Relaxed surfaces of AuInS2 (R-3m)

Miller indices refer to the conventional cell with roughly a = 3.9 Å, c = 22.0 Å. A slab's termination, or an adsorbate's site, needn't be the most stable one. Unless it was free, the lattice is the bulk crystal's, which may come from another functional.

A (01-12) slab with H2O added as an adsorbate (Au6H2In6OS12), relaxed in RPBE with the first 14 atoms held:
27
Lattice="-8.0494 0 0 -4.0247 -7.7049 0 0 0 22.3815" pbc="T T F"
S -8.049 -4.308 5.799
S -4.025 -4.308 5.799
Au -8.049 -2.106 6.602
Au -4.025 -2.106 6.602
In -10.062 -5.667 6.783
In -6.037 -5.667 6.783
S -8.049 -7.548 7.236
S -4.025 -7.548 7.236
S -10.062 -5.363 9.351
S -6.037 -5.363 9.351
In -8.049 -7.006 9.941
In -4.025 -7.006 9.941
Au -6.037 -3.154 9.941
Au -2.012 -3.154 9.941
S -6.038 -0.945 10.52
S -2.014 -0.945 10.576
S -8.065 -6.459 12.629
S -3.999 -6.46 12.628
In -6.033 -0.649 13.074
In -2.036 -0.572 13.194
Au -8.055 -4.203 13.278
Au -4.017 -4.204 13.272
S -8.042 -1.999 14.074
S -4.048 -2.01 14.087
H -5.482 -6.304 15.339
O -5.921 -7.162 15.494
H -5.265 -7.695 15.98

A (01-12) slab with H2O added as an adsorbate (Au6H2In6OS12), relaxed in RPBE with the first 14 atoms held:
27
Lattice="-8.0494 0 0 -4.0247 -7.7049 0 0 0 22.3815" pbc="T T F"
S -8.049 -4.308 5.799
S -4.025 -4.308 5.799
Au -8.049 -2.106 6.602
Au -4.025 -2.106 6.602
In -10.062 -5.667 6.783
In -6.037 -5.667 6.783
S -8.049 -7.548 7.236
S -4.025 -7.548 7.236
S -10.062 -5.363 9.351
S -6.037 -5.363 9.351
In -8.049 -7.006 9.941
In -4.025 -7.006 9.941
Au -6.037 -3.154 9.941
Au -2.012 -3.154 9.941
S -6.037 -0.946 10.517
S -2.012 -0.944 10.588
S -8.084 -6.455 12.627
S -3.99 -6.458 12.627
In -6.036 -0.662 13.073
In -2.011 -0.576 13.219
Au -8.073 -4.198 13.271
Au -4 -4.198 13.265
S -8.034 -2.002 14.09
S -4.038 -2.003 14.083
H -6.759 -6.298 15.242
O -6.059 -6.964 15.388
H -5.24 -6.435 15.385
